Relaxed point defects in Ti3MoC3 (Cmcm)

Each is one defect in a periodic cell, named by the atoms that it adds and removes. Nearby atoms may have rearranged, and its site needn't be the most stable one. Unless it was free, the lattice is the bulk crystal's, which may come from another functional.

One interstitial Al atom (AlC30Mo10Ti30), relaxed in r2SCAN with the lattice free:
71
Lattice="8.6653 -0.0089 -0.0414 -21.6261 4.3387 -8.584 21.5968 4.1931 12.8784" pbc="T T T"
C -6.475 3.23 -5.388
Ti -12.965 3.267 -5.361
C -10.781 3.255 -5.37
Mo -8.638 3.396 -5.398
Ti -15.089 5.337 -5.336
C -12.989 5.338 -5.311
C -4.296 3.122 -3.245
Ti -6.38 3.188 -3.218
Ti -2.216 3.201 -3.245
Ti -4.322 5.242 -3.208
Mo -8.656 5.305 -3.228
C -6.528 5.328 -3.197
C -10.788 5.359 -3.207
Ti -2.044 1.099 -1.065
C 0.036 1.112 -1.059
Ti 2.123 1.069 -1.1
C -2.116 3.214 -1.077
C 2.232 3.181 -1.12
Ti -4.246 3.25 -1.095
Mo 0.04 3.259 -1.064
Ti -6.376 5.366 -1.082
C -4.311 5.394 -1.083
Ti -2.253 5.394 -1.124
Mo -0.049 5.611 0.483
Mo 4.386 0.845 1.04
Ti 2.51 3.095 0.954
C 4.451 3.126 1.043
C 2.119 5.316 1.028
Ti 4.372 5.303 1.028
C 2.225 1.036 1.085
C 6.521 1.046 1.079
Ti 8.683 0.993 1.075
Ti 6.483 3.175 1.062
C -2.117 5.374 1.052
Al 0.357 3.699 1.732
C 10.7 3.201 3.124
Ti 10.734 1.048 3.201
Ti 4.357 3.227 3.229
Ti 2.255 5.344 3.193
Ti 6.428 5.348 3.206
C 4.333 5.378 3.196
C 2.158 7.453 3.195
C 6.503 7.458 3.174
Ti -0.007 7.571 3.223
Mo 4.336 7.602 3.217
C 6.484 3.168 3.28
Mo 8.502 3.014 3.823
C 12.952 3.138 5.343
Ti 10.888 3.167 5.342
C 10.79 5.317 5.328
Ti 12.977 5.279 5.32
C 8.65 7.411 5.345
Ti 10.718 7.42 5.331
Ti 15.011 3.147 5.402
C 6.469 5.329 5.379
Ti 6.579 7.428 5.353
Mo 8.63 5.233 5.475
C 19.426 3.2 7.447
C 15.152 3.178 7.507
Ti 12.945 3.287 7.49
Mo 17.298 3.264 7.497
Ti 10.893 5.348 7.506
Ti 15.032 5.332 7.5
C 12.961 5.417 7.501
Ti 23.714 3.149 9.629
Ti 19.518 3.189 9.645
C 21.62 3.241 9.624
C 19.451 5.3 9.639
Ti 21.628 5.288 9.63
Mo 17.297 5.143 9.656
C 15.14 5.287 9.665
